Relaxed structures: BeP2

Films of BeP2 with (001) faces were cut to different thicknesses. Each has the bulk's composition, and bare surfaces. The in-plane lattice was held at the bulk's, and all atoms relaxed.

The (001) surface of BeP2 (P21/c), 3.4 Å film, relaxed in HSE06:
12
Lattice="8.1738 0 0 0 6.868 0 0 0 15.6064" pbc="T T F"
P 2.751 3.502 6.325
P 1.532 5.284 6.445
P 2.776 6.783 7.223
Be 4.472 4.037 7.283
Be 2.049 1.95 7.486
P 5.872 2.613 7.849
P 4.599 6.047 7.757
Be 0.248 5.384 8.121
Be 5.999 0.603 8.323
P 7.695 3.349 8.384
P 0.765 1.85 9.162
P 7.72 0.068 9.282

The (001) surface of BeP2 (P21/c), 3.4 Å film, relaxed in PBEsol:
12
Lattice="8.1349 0 0 0 6.8508 0 0 0 15.6064" pbc="T T F"
P 2.726 3.497 6.314
P 1.505 5.279 6.422
P 2.752 6.778 7.238
Be 4.449 4.016 7.281
Be 2.038 1.953 7.492
P 5.847 2.585 7.811
P 4.574 6.01 7.795
Be 0.248 5.379 8.115
Be 5.972 0.59 8.325
P 7.669 3.352 8.369
P 0.781 1.854 9.184
P 7.695 0.072 9.293

The (001) surface of BeP2 (P21/c), 3.4 Å film, relaxed in r2SCAN:
12
Lattice="8.194 0 0 0 6.8881 0 0 0 15.6064" pbc="T T F"
P 2.754 3.517 6.338
P 1.537 5.3 6.452
P 2.791 6.807 7.219
Be 4.488 4.05 7.285
Be 2.059 1.947 7.482
P 4.621 6.062 7.752
P 5.876 2.618 7.854
Be 0.244 5.391 8.125
Be 6.009 0.605 8.322
P 7.706 3.363 8.388
P 0.766 1.856 9.154
P 7.743 0.073 9.268

The (001) surface of BeP2 (P21/c), 6.9 Å film, relaxed in HSE06:
24
Lattice="8.1738 0 0 0 6.868 0 0 0 19.0436" pbc="T T F"
P 3.338 6.638 6.506
P 1.918 4.938 6.749
Be 2.539 1.556 7.286
P 3.291 3.518 7.646
P 6.357 3.019 8.015
Be 6.021 1.008 8.155
P 4.473 6.497 8.343
Be 0.857 5.207 8.535
P 1.062 1.49 8.732
Be 4.975 4.394 8.722
P 7.719 6.848 8.729
P 0.017 3.336 9.083
P 3.046 3.532 9.961
P 3.518 0.02 10.315
Be 6.262 2.474 10.321
P 2 5.377 10.312
Be 2.206 1.661 10.508
P 6.764 0.371 10.7
Be 5.215 5.86 10.889
P 4.879 3.848 11.028
P 7.946 3.35 11.398
Be 0.524 5.312 11.757
P 1.144 1.93 12.294
P 7.898 0.23 12.538

The (001) surface of BeP2 (P21/c), 6.9 Å film, relaxed in PBEsol:
24
Lattice="8.1349 0 0 0 6.8508 0 0 0 19.0436" pbc="T T F"
P 3.415 6.586 6.547
P 1.974 4.891 6.743
Be 2.628 1.524 7.33
P 3.326 3.494 7.713
P 6.333 3.056 7.967
Be 5.981 1.044 8.185
P 4.473 6.485 8.433
Be 0.894 5.198 8.506
P 7.694 6.817 8.638
P 1.092 1.466 8.71
Be 4.982 4.378 8.837
P 0.055 3.333 9.028
P 2.993 3.518 10.015
Be 6.201 2.473 10.207
P 1.956 5.385 10.333
P 3.489 0.033 10.405
Be 2.154 1.653 10.538
P 6.71 0.366 10.61
Be 5.202 5.806 10.858
P 4.85 3.795 11.077
P 7.857 3.357 11.33
Be 0.42 5.327 11.713
P 1.074 1.959 12.3
P 7.768 0.265 12.496

The (001) surface of BeP2 (P21/c), 6.9 Å film, relaxed in r2SCAN:
24
Lattice="8.194 0 0 0 6.8881 0 0 0 19.0436" pbc="T T F"
P 3.241 6.673 6.46
P 1.837 4.957 6.743
Be 2.453 1.577 7.244
P 3.251 3.526 7.533
P 6.327 2.988 8.034
Be 6.03 0.97 8.102
P 4.457 6.503 8.245
Be 4.924 4.402 8.611
Be 0.814 5.216 8.566
P 1.031 1.515 8.746
P 7.718 6.874 8.791
P 8.149 3.345 9.108
P 3.115 3.543 9.936
P 3.546 0.014 10.252
P 2.039 5.373 10.298
Be 6.341 2.486 10.433
Be 2.257 1.672 10.477
P 6.807 0.385 10.799
Be 5.234 5.918 10.942
P 4.938 3.9 11.01
P 8.013 3.362 11.511
Be 0.617 5.311 11.8
P 1.233 1.931 12.301
P 8.023 0.216 12.583

The (001) surface of BeP2 (P21/c), 10.3 Å film, relaxed in HSE06:
36
Lattice="8.1738 0 0 0 6.868 0 0 0 22.4808" pbc="T T F"
P 2.91 6.785 6.413
P 1.528 5.129 6.733
P 2.835 3.552 6.939
Be 1.978 1.657 7.126
P 6.211 2.875 7.55
Be 4.581 4.138 7.943
Be 5.967 0.893 8.035
P 4.393 6.35 7.953
P 0.848 1.687 8.836
Be 0.571 5.093 8.821
P 7.632 0.049 9.098
P 7.642 3.319 9.128
P 3.557 3.507 9.871
P 3.605 6.772 9.982
Be 2.45 1.695 10.246
P 2.172 5.146 10.227
P 6.87 0.534 11.118
Be 6.885 2.762 11.06
P 5.132 3.968 11.363
Be 5.117 6.196 11.421
Be 1.379 5.129 12.235
P 1.656 1.712 12.254
P 0.223 3.338 12.498
P 0.271 0.073 12.609
P 4.37 3.483 13.383
P 4.361 6.753 13.353
P 2.981 5.121 13.645
Be 3.257 1.659 13.66
Be 6.035 4.327 14.446
Be 7.421 0.704 14.538
P 7.61 2.916 14.528
P 5.791 6.309 14.931
Be 1.85 5.091 15.355
P 0.993 0.118 15.541
P 2.301 1.695 15.748
P 0.919 3.351 16.068

The (001) surface of BeP2 (P21/c), 10.3 Å film, relaxed in PBEsol:
36
Lattice="8.1349 0 0 0 6.8508 0 0 0 22.4808" pbc="T T F"
P 2.873 6.762 6.401
P 1.464 5.122 6.744
P 2.808 3.545 7.004
Be 1.973 1.651 7.134
P 6.151 2.867 7.641
Be 4.547 4.168 7.958
P 4.352 6.345 7.956
Be 5.922 0.88 8.083
P 0.845 1.665 8.836
Be 0.588 5.085 8.807
P 7.584 0.028 9.108
P 7.625 3.321 9.169
P 3.542 3.492 9.851
P 3.592 6.764 9.998
Be 2.442 1.689 10.24
P 2.149 5.135 10.241
P 6.821 0.532 11.128
Be 6.846 2.736 11.073
P 5.124 3.958 11.353
Be 5.099 6.161 11.407
P 1.661 1.71 12.24
Be 1.368 5.115 12.241
P 0.218 3.339 12.483
P 0.268 0.067 12.629
P 4.32 6.747 13.311
P 4.361 3.453 13.373
P 2.965 5.09 13.644
Be 3.222 1.66 13.674
Be 6.023 4.305 14.397
Be 7.398 0.742 14.522
P 7.593 2.919 14.525
P 5.795 6.292 14.84
Be 1.838 5.077 15.346
P 1.002 0.119 15.477
P 2.346 1.697 15.737
P 0.937 3.337 16.08

The (001) surface of BeP2 (P21/c), 10.3 Å film, relaxed in r2SCAN:
36
Lattice="8.194 0 0 0 6.8881 0 0 0 22.4808" pbc="T T F"
P 2.893 6.804 6.427
P 1.522 5.144 6.725
P 2.838 3.55 6.862
Be 1.972 1.676 7.105
P 6.208 2.878 7.573
Be 4.563 4.138 7.924
P 4.403 6.369 7.945
Be 5.978 0.885 8.018
P 0.853 1.697 8.825
Be 0.569 5.118 8.808
P 7.649 0.057 9.086
P 7.664 3.338 9.118
P 3.576 3.512 9.874
P 3.614 6.796 9.982
Be 2.456 1.701 10.247
P 2.185 5.158 10.214
P 6.884 0.534 11.113
Be 6.899 2.772 11.056
P 5.148 3.978 11.367
Be 5.133 6.216 11.424
Be 1.382 5.145 12.234
P 1.653 1.714 12.267
P 0.223 3.352 12.499
P 0.262 0.068 12.607
P 4.383 3.501 13.395
P 4.368 6.782 13.363
Be 3.269 1.674 13.673
P 2.984 5.141 13.655
P 7.629 2.925 14.536
Be 6.054 4.329 14.463
Be 7.468 0.694 14.557
P 5.824 6.322 14.908
Be 1.865 5.12 15.375
P 1 0.106 15.619
P 2.316 1.7 15.756
P 0.944 3.36 16.054
